Relaxed structures from a DFT study of N on O's site next to a vacancy of O in ZnO (P63mc)

They can include metastable forms, forms that only their symmetry keeps from distorting, and reference structures, such as a clean host or a free molecule. Many lattices were held, and may come from another functional. Learned potentials proposed many of the starting structures, and made any amorphous part.

A supercell with the defect (1 N, 34 O and 36 Zn atoms, charge -1), relaxed in r2SCAN:
71
Lattice="1.6177 -8.4059 -5.2115 -1.6177 8.4059 -5.2115 9.7063 0 -5.2115" pbc="T T T"
O 8.077 -0.946 -13.656
Zn 9.688 -1.889 -13.015
Zn 8.075 0.918 -13.013
O 4.858 0.953 -11.084
O 8.106 -4.655 -11.045
O 6.469 -1.874 -11.033
O 9.744 -1.827 -11.032
O 8.146 0.931 -11.031
O 6.475 3.725 -11.039
O 8.108 6.506 -11.046
Zn 6.453 -3.764 -10.425
Zn 9.732 -3.708 -10.42
Zn 1.612 -0.904 -10.387
Zn 4.845 -0.903 -10.418
Zn 8.091 -0.943 -10.408
Zn 6.492 1.845 -10.414
Zn 4.832 4.642 -10.414
Zn 8.123 4.619 -10.424
Zn 3.214 1.871 -10.307
O 8.093 -6.538 -8.448
O 6.484 -3.75 -8.442
O 3.219 -3.713 -8.44
O 9.727 -3.746 -8.436
O 4.877 -0.958 -8.44
O 8.105 -0.951 -8.427
O 1.578 -0.934 -8.413
O -0.014 1.836 -8.417
N 3.19 1.842 -8.381
O 6.498 1.846 -8.434
O 1.605 4.714 -8.448
O 4.848 4.686 -8.435
O 8.081 4.653 -8.441
Zn 6.441 -7.443 -7.846
Zn 1.618 -4.692 -7.832
Zn 4.842 -4.682 -7.849
Zn 8.103 -4.675 -7.809
Zn 6.479 -1.882 -7.808
Zn 9.745 -1.869 -7.825
Zn 3.229 -1.836 -7.814
Zn 8.121 0.933 -7.826
Zn 4.797 0.961 -7.827
Zn 0.034 3.712 -7.819
Zn 3.217 3.676 -7.831
Zn 6.447 3.716 -7.822
Zn 4.833 6.539 -7.806
Zn 1.593 6.569 -7.828
Zn 1.648 0.948 -7.675
O 3.226 -7.476 -5.878
O 4.828 -4.657 -5.875
O 1.623 -4.676 -5.844
O 6.465 -1.879 -5.825
O 3.176 -1.797 -5.829
O 4.822 0.941 -5.799
O 8.095 0.928 -5.835
O 0.031 3.649 -5.829
O 3.211 3.713 -5.802
O 1.605 6.551 -5.836
Zn 1.6 -0.665 -5.299
Zn 0.219 1.717 -5.299
Zn 3.069 1.778 -5.337
Zn 1.638 -6.545 -5.181
Zn 3.228 -3.692 -5.218
Zn 8.099 -0.952 -5.216
Zn 4.843 -0.93 -5.21
Zn 6.457 1.867 -5.222
Zn 1.608 4.678 -5.212
O 1.612 -0.905 -3.297
O 0.015 1.864 -3.298
O 3.216 1.873 -3.321
O 4.846 -0.922 -3.227
Zn 1.626 0.949 -2.615

A supercell with the defect (1 N, 34 O and 36 Zn atoms, charge -1), relaxed in HSE06:
71
Lattice="1.6177 -8.4059 -5.2115 -1.6177 8.4059 -5.2115 9.7063 0 -5.2115" pbc="T T T"
O 8.077 -0.943 -13.653
Zn 9.689 -1.886 -13.016
Zn 8.077 0.921 -13.013
O 4.861 0.948 -11.084
O 8.103 -4.657 -11.044
O 6.469 -1.87 -11.034
O 9.737 -1.833 -11.033
O 8.138 0.933 -11.031
O 6.473 3.727 -11.039
O 8.102 6.51 -11.046
Zn 6.456 -3.757 -10.424
Zn 9.729 -3.712 -10.42
Zn 1.612 -0.909 -10.399
Zn 4.845 -0.905 -10.417
Zn 8.092 -0.939 -10.411
Zn 6.486 1.848 -10.414
Zn 4.833 4.645 -10.414
Zn 8.116 4.626 -10.422
Zn 3.221 1.872 -10.315
O 8.093 -6.538 -8.445
O 3.221 -3.716 -8.439
O 6.484 -3.748 -8.441
O 9.724 -3.746 -8.435
O 4.874 -0.959 -8.439
O 8.101 -0.95 -8.429
O 1.58 -0.941 -8.422
O -0.02 1.843 -8.425
N 3.198 1.846 -8.387
O 6.499 1.848 -8.434
O 1.605 4.71 -8.447
O 4.852 4.688 -8.434
O 8.081 4.655 -8.439
Zn 6.445 -7.447 -7.846
Zn 1.619 -4.688 -7.83
Zn 4.844 -4.681 -7.847
Zn 8.101 -4.675 -7.81
Zn 6.476 -1.881 -7.809
Zn 9.736 -1.871 -7.824
Zn 3.228 -1.839 -7.815
Zn 8.115 0.931 -7.825
Zn 4.799 0.96 -7.827
Zn 0.032 3.715 -7.818
Zn 3.22 3.676 -7.83
Zn 6.449 3.716 -7.821
Zn 4.835 6.539 -7.807
Zn 1.599 6.562 -7.827
Zn 1.646 0.947 -7.728
O 3.227 -7.476 -5.876
O 4.832 -4.655 -5.875
O 1.621 -4.675 -5.842
O 6.465 -1.878 -5.825
O 3.183 -1.808 -5.83
O 4.831 0.938 -5.799
O 8.094 0.927 -5.835
O 0.026 3.662 -5.829
O 3.215 3.722 -5.801
O 1.607 6.549 -5.836
Zn 1.603 -0.698 -5.285
Zn 0.194 1.736 -5.284
Zn 3.095 1.791 -5.329
Zn 1.636 -6.545 -5.192
Zn 3.23 -3.701 -5.217
Zn 4.842 -0.931 -5.211
Zn 8.095 -0.95 -5.214
Zn 6.461 1.868 -5.22
Zn 1.61 4.676 -5.211
O 1.611 -0.912 -3.282
O 0.013 1.864 -3.282
O 3.22 1.872 -3.311
O 4.848 -0.925 -3.227
Zn 1.628 0.946 -2.618

A supercell with the defect (1 N, 34 O and 36 Zn atoms, charge -1), relaxed in PBEsol:
71
Lattice="1.6177 -8.4059 -5.2115 -1.6177 8.4059 -5.2115 9.7063 0 -5.2115" pbc="T T T"
O 8.077 -0.944 -13.656
Zn 9.69 -1.887 -13.017
Zn 8.077 0.921 -13.014
O 4.858 0.954 -11.082
O 8.104 -4.653 -11.045
O 6.468 -1.875 -11.034
O 9.743 -1.825 -11.035
O 8.146 0.931 -11.032
O 6.476 3.725 -11.04
O 8.107 6.507 -11.046
Zn 6.451 -3.764 -10.424
Zn 9.731 -3.706 -10.42
Zn 1.612 -0.903 -10.389
Zn 4.845 -0.902 -10.417
Zn 8.091 -0.942 -10.41
Zn 6.491 1.845 -10.413
Zn 4.833 4.642 -10.413
Zn 8.123 4.621 -10.423
Zn 3.214 1.871 -10.303
O 8.092 -6.538 -8.448
O 6.483 -3.751 -8.443
O 3.22 -3.715 -8.44
O 9.727 -3.745 -8.437
O 4.876 -0.956 -8.44
O 8.103 -0.95 -8.429
O 1.581 -0.932 -8.413
O -0.012 1.838 -8.418
N 3.19 1.842 -8.381
O 6.496 1.846 -8.434
O 1.607 4.712 -8.448
O 4.848 4.685 -8.435
O 8.082 4.653 -8.441
Zn 6.442 -7.445 -7.843
Zn 1.619 -4.693 -7.83
Zn 4.842 -4.683 -7.845
Zn 8.103 -4.675 -7.809
Zn 6.477 -1.883 -7.808
Zn 9.743 -1.868 -7.823
Zn 3.23 -1.838 -7.815
Zn 8.119 0.932 -7.824
Zn 4.795 0.962 -7.828
Zn 0.034 3.713 -7.819
Zn 3.218 3.672 -7.832
Zn 6.448 3.716 -7.821
Zn 4.835 6.539 -7.806
Zn 1.595 6.567 -7.826
Zn 1.651 0.95 -7.672
O 3.228 -7.474 -5.88
O 4.829 -4.658 -5.873
O 1.622 -4.674 -5.843
O 6.465 -1.879 -5.826
O 3.178 -1.799 -5.831
O 4.821 0.941 -5.802
O 8.092 0.929 -5.835
O 0.032 3.65 -5.83
O 3.21 3.711 -5.804
O 1.606 6.55 -5.836
Zn 1.602 -0.67 -5.298
Zn 0.214 1.72 -5.297
Zn 3.071 1.778 -5.332
Zn 1.639 -6.546 -5.183
Zn 3.229 -3.694 -5.217
Zn 8.098 -0.95 -5.215
Zn 4.843 -0.93 -5.211
Zn 6.455 1.869 -5.221
Zn 1.609 4.677 -5.212
O 1.612 -0.909 -3.298
O 0.013 1.864 -3.298
O 3.217 1.872 -3.32
O 4.847 -0.923 -3.228
Zn 1.626 0.946 -2.62

A supercell with the defect (1 N, 34 O and 36 Zn atoms, charge -1), relaxed in RPBE:
71
Lattice="1.6177 -8.4059 -5.2115 -1.6177 8.4059 -5.2115 9.7063 0 -5.2115" pbc="T T T"
O 8.074 -0.949 -13.657
Zn 9.686 -1.893 -13.013
Zn 8.071 0.915 -13.01
O 4.85 0.967 -11.087
O 8.111 -4.648 -11.045
O 6.464 -1.876 -11.029
O 9.754 -1.817 -11.029
O 8.156 0.932 -11.026
O 6.478 3.725 -11.037
O 8.117 6.503 -11.044
Zn 6.447 -3.772 -10.427
Zn 9.739 -3.7 -10.421
Zn 1.611 -0.893 -10.373
Zn 4.843 -0.892 -10.423
Zn 8.09 -0.946 -10.406
Zn 6.496 1.842 -10.415
Zn 4.828 4.634 -10.416
Zn 8.133 4.613 -10.425
Zn 3.206 1.87 -10.29
O 1.612 4.719 -8.451
O 8.093 -6.538 -8.449
O 6.484 -3.755 -8.442
O 3.217 -3.707 -8.439
O 9.735 -3.747 -8.434
O 4.88 -0.953 -8.443
O 8.108 -0.955 -8.422
O 1.575 -0.92 -8.399
O -0.004 1.825 -8.403
N 3.172 1.83 -8.366
O 6.497 1.839 -8.431
O 8.082 4.65 -8.441
O 4.843 4.682 -8.434
Zn 6.431 -7.431 -7.854
Zn 4.838 -4.688 -7.855
Zn 1.621 -4.7 -7.832
Zn 8.108 -4.674 -7.809
Zn 6.479 -1.886 -7.808
Zn 9.756 -1.867 -7.824
Zn 3.23 -1.829 -7.816
Zn 8.129 0.932 -7.825
Zn 4.794 0.965 -7.828
Zn 0.044 3.709 -7.821
Zn 3.215 3.669 -7.833
Zn 6.446 3.713 -7.823
Zn 4.83 6.538 -7.804
Zn 1.589 6.577 -7.829
Zn 1.645 0.947 -7.601
O 3.229 -7.472 -5.885
O 4.823 -4.666 -5.878
O 1.624 -4.681 -5.843
O 6.464 -1.883 -5.823
O 3.169 -1.788 -5.828
O 4.813 0.947 -5.798
O 8.097 0.929 -5.833
O 0.038 3.636 -5.829
O 3.205 3.703 -5.803
O 1.6 6.557 -5.836
Zn 3.033 1.757 -5.368
Zn 1.603 -0.631 -5.32
Zn 0.248 1.7 -5.319
Zn 1.643 -6.549 -5.167
Zn 3.228 -3.685 -5.224
Zn 8.102 -0.955 -5.22
Zn 4.844 -0.929 -5.211
Zn 6.454 1.87 -5.227
Zn 1.608 4.683 -5.214
O 3.209 1.874 -3.35
O 1.612 -0.901 -3.32
O 0.015 1.862 -3.321
O 4.847 -0.916 -3.225
Zn 1.626 0.949 -2.622
